Relaxed crystal structures

NaSbN2 (I41/amd), relaxed in r2SCAN:
{"group": "I4_1/amd", "origin": 1, "cell": {"a": 4.515, "c": 9.506}, "sites": [["Sb", "4a", 0, 0, 0], ["Na", "4b", 0, 0, 0.5], ["N", "8e", 0, 0, 0.2135]]}

NaCoS2 (Fd-3m), relaxed in r2SCAN:
{"group": "Fd-3m", "origin": 2, "cell": {"a": 9.999}, "sites": [["Na", "16c", 0, 0, 0], ["Co", "16d", 0.5, 0.5, 0.5], ["S", "32e", 0.2695, 0.2695, 0.2695]]}

NaCo3S5 (Cmcm), relaxed in r2SCAN:
{"group": "Cmcm", "cell": {"a": 3.308, "b": 11.37, "c": 14.544}, "sites": [["Na", "4c", 0, 0.5198, 0.25], ["Co", "4a", 0, 0, 0], ["Co", "8f", 0, 0.2806, 0.1076], ["S", "4c", 0, 0.207, 0.25], ["S", "8f", 0, 0.3577, 0.5374], ["S", "8f", 0, 0.0972, 0.6303]]}

NaCoS2 (C2/c), relaxed in r2SCAN:
{"group": "C2/c", "cell": {"a": 7.396, "b": 9.551, "c": 5.437, "beta": 121.45}, "sites": [["Na", "4e", 0, 0.3687, 0.25], ["Co", "4e", 0, 0.9919, 0.25], ["S", "8f", 0.2028, 0.1211, 0.1531]]}
